Relaxed point defects in GeSiO4 (P3121)

Each is one defect in a periodic cell, named by the atoms that it adds and removes. Nearby atoms may have rearranged, and its site needn't be the most stable one. Unless it was free, the lattice is the bulk crystal's, which may come from another functional.

One interstitial Mg atom (Ge12MgO48Si12, charge +2), loosely relaxed in r2SCAN:
73
Lattice="9.9033 0 0 4.9517 8.5765 0 0 0 11.058" pbc="T T T"
O 3.03 2.584 0.492
O 5.438 6.803 0.545
O 10.38 6.841 0.582
O 7.784 2.541 0.832
O 10.388 1.695 1.204
O 7.801 5.931 1.309
O 12.79 6.016 1.322
O 5.373 2.049 1.471
Si 8.934 1.855 1.807
Si 3.757 2.066 1.834
Si 6.297 6.275 1.797
Si 11.263 6.262 1.809
O 3.289 0.611 2.341
O 10.731 4.822 2.342
O 8.399 0.442 2.372
O 5.715 4.827 2.398
Mg 6.737 3.103 2.723
O 8.75 2.982 3.029
O 6.221 7.311 3.029
O 11.181 7.331 3.046
O 3.563 3.124 3.063
Ge 2.268 0.026 3.656
Ge 9.758 4.316 3.694
Ge 4.512 4.435 3.697
Ge 12.258 8.541 3.671
O 6.438 1.476 4.068
O 1.214 1.3 4.23
O 8.635 5.542 4.226
O 3.597 5.747 4.299
O 5.779 3.734 4.746
O 8.22 8.04 4.979
O 10.682 3.753 5.052
O 13.09 8.139 5.15
Si 11.206 2.289 5.524
Si 6.301 2.354 5.483
Si 8.758 6.593 5.482
Si 13.683 6.704 5.629
O 2.835 2.496 6.008
O 5.337 6.849 6.009
O 10.301 6.768 5.953
O 7.774 2.642 6.066
O 5.386 1.666 6.593
O 10.332 1.681 6.745
O 7.916 5.998 6.731
O 12.866 6.03 6.842
Ge 3.801 1.869 7.328
Ge 6.302 6.229 7.347
Ge 8.727 1.943 7.381
Ge 11.195 6.188 7.352
O 5.643 4.685 7.848
O 3.255 0.326 7.928
O 8.046 0.429 7.927
O 10.571 4.654 7.907
O 3.837 2.986 8.681
O 6.251 7.324 8.714
O 11.146 7.299 8.713
O 8.704 3.012 8.778
Si 4.75 4.248 9.133
Si 9.654 4.268 9.189
Si 7.232 8.529 9.179
Si 12.115 8.5 9.189
O 1.362 1.232 9.581
O 3.778 5.427 9.673
O 8.704 5.487 9.672
O 6.17 1.099 9.753
O 5.752 3.846 10.369
O 13.091 8.107 10.428
O 10.608 3.874 10.45
O 8.109 8.122 10.488
Ge 1.419 2.356 10.912
Ge 6.271 2.309 10.98
Ge 3.817 6.575 10.994
Ge 8.76 6.592 11.031

One interstitial Mg atom (Ge12MgO48Si12), loosely relaxed in r2SCAN:
73
Lattice="9.9033 0 0 4.9517 8.5765 0 0 0 11.058" pbc="T T T"
Ge 1.361 2.34 0.02
O 7.658 2.225 0.649
O 10.342 6.82 0.618
O 5.345 7.176 0.631
O 2.977 2.589 0.65
O 7.618 5.9 1.107
O 10.26 1.762 1.339
Mg 6.734 3.852 1.276
O 12.748 5.969 1.268
Si 8.713 1.84 1.809
Si 11.247 6.204 1.826
Si 6.237 6.537 1.808
Si 3.69 2.312 2.092
O 5.235 2.802 2.212
O 10.614 4.79 2.291
O 5.657 5.139 2.347
O 8.398 0.436 2.539
O 3.47 0.748 2.488
O 8.483 3.146 2.836
O 6.408 7.51 3.039
O 11.214 7.226 3.08
O 3.102 3.319 3.252
Ge 4.645 4.211 3.556
Ge 9.602 4.282 3.628
Ge 2.441 0.155 3.776
Ge 12.231 8.464 3.78
O 8.616 5.62 4.196
O 3.879 5.669 4.222
O 6.234 1.181 4.285
O 1.302 1.349 4.323
O 5.699 3.694 4.89
O 10.51 3.752 5.026
O 8.298 8.069 5.113
O 13.162 7.976 5.178
Si 6.266 2.29 5.465
Si 8.805 6.577 5.507
Si 11.229 2.395 5.561
Si 3.908 6.534 5.568
O 10.37 6.68 5.917
O 7.785 2.517 6.006
O 2.822 2.68 6.105
O 5.41 6.768 6.126
O 5.378 1.714 6.686
O 10.401 1.737 6.782
O 12.952 5.812 6.75
O 8 5.974 6.779
Ge 8.754 1.885 7.335
Ge 11.309 6.076 7.272
Ge 3.817 2.001 7.392
Ge 6.387 6.155 7.442
O 8.319 0.267 7.849
O 10.653 4.587 7.908
O 3.184 0.467 7.955
O 5.877 4.617 8.098
O 11.268 7.23 8.586
O 8.738 2.988 8.704
O 3.862 3.062 8.784
O 6.338 7.31 8.767
Si 12.19 8.498 9.011
Si 2.282 0.004 9.215
Si 9.695 4.203 9.157
O 6.35 1.222 9.281
Si 4.906 4.181 9.342
O 8.749 5.447 9.631
O 1.326 1.196 9.749
O 4.004 5.472 9.767
O 12.965 8.104 10.397
O 10.601 3.836 10.459
O 8.197 8.14 10.46
O 5.731 3.59 10.601
Ge 5.852 1.608 10.993
Ge 8.775 6.577 10.966
Ge 13.704 6.661 11.023

One interstitial Mg atom (Ge12MgO48Si12, charge +1, atomic moments summing to 0.7 μB), loosely relaxed in r2SCAN:
73
Lattice="9.9033 0 0 4.9517 8.5765 0 0 0 11.058" pbc="T T T"
Ge 1.393 2.331 0.027
O 7.775 2.245 0.536
O 3.015 2.576 0.633
O 10.285 6.821 0.676
O 5.316 7.122 0.692
O 7.585 5.843 1.127
Mg 6.858 3.859 1.307
O 12.719 6.009 1.311
O 10.31 1.731 1.358
O 5.433 2.342 1.689
Si 8.76 1.837 1.773
Si 6.212 6.467 1.845
Si 11.219 6.235 1.874
Si 3.845 2.185 1.98
O 3.456 0.677 2.44
O 10.673 4.794 2.37
O 5.635 5.017 2.377
O 8.339 0.472 2.508
O 8.476 3.18 2.746
O 11.168 7.285 3.108
O 6.399 7.414 3.096
O 3.503 3.229 3.186
Ge 9.584 4.277 3.638
Ge 2.435 0.121 3.75
Ge 4.644 4.415 3.758
Ge 12.164 8.556 3.771
O 6.195 1.317 4.244
O 8.589 5.602 4.203
O 1.336 1.36 4.275
O 3.748 5.798 4.273
O 10.487 3.709 5.021
O 5.76 3.809 4.961
O 8.304 8.072 5.096
O 13.098 8.112 5.19
Si 6.265 2.35 5.496
Si 8.78 6.575 5.507
Si 11.211 2.355 5.557
Si 13.734 6.688 5.635
O 10.34 6.661 5.94
O 7.79 2.525 6.021
O 2.796 2.681 6.115
O 5.365 6.844 6.113
O 5.363 1.76 6.689
O 10.381 1.667 6.757
O 12.916 5.917 6.803
O 7.951 5.99 6.77
Ge 8.747 1.853 7.341
Ge 11.251 6.068 7.314
Ge 3.795 1.999 7.401
Ge 6.343 6.201 7.424
O 8.273 0.236 7.839
O 10.638 4.555 7.929
O 3.197 0.454 7.97
O 5.808 4.656 8.044
O 11.217 7.205 8.648
O 8.741 2.941 8.721
O 3.858 3.055 8.8
O 6.305 7.324 8.772
Si 12.168 8.462 9.02
Si 9.683 4.166 9.184
Si 7.229 8.573 9.222
O 6.333 1.218 9.255
Si 4.892 4.201 9.311
O 1.337 1.203 9.748
O 8.729 5.407 9.657
O 3.99 5.451 9.817
O 12.963 8.11 10.405
O 5.819 3.618 10.53
O 10.587 3.818 10.494
O 8.168 8.11 10.481
Ge 6.044 1.787 10.953
Ge 8.746 6.548 10.98
Ge 13.674 6.657 11.052
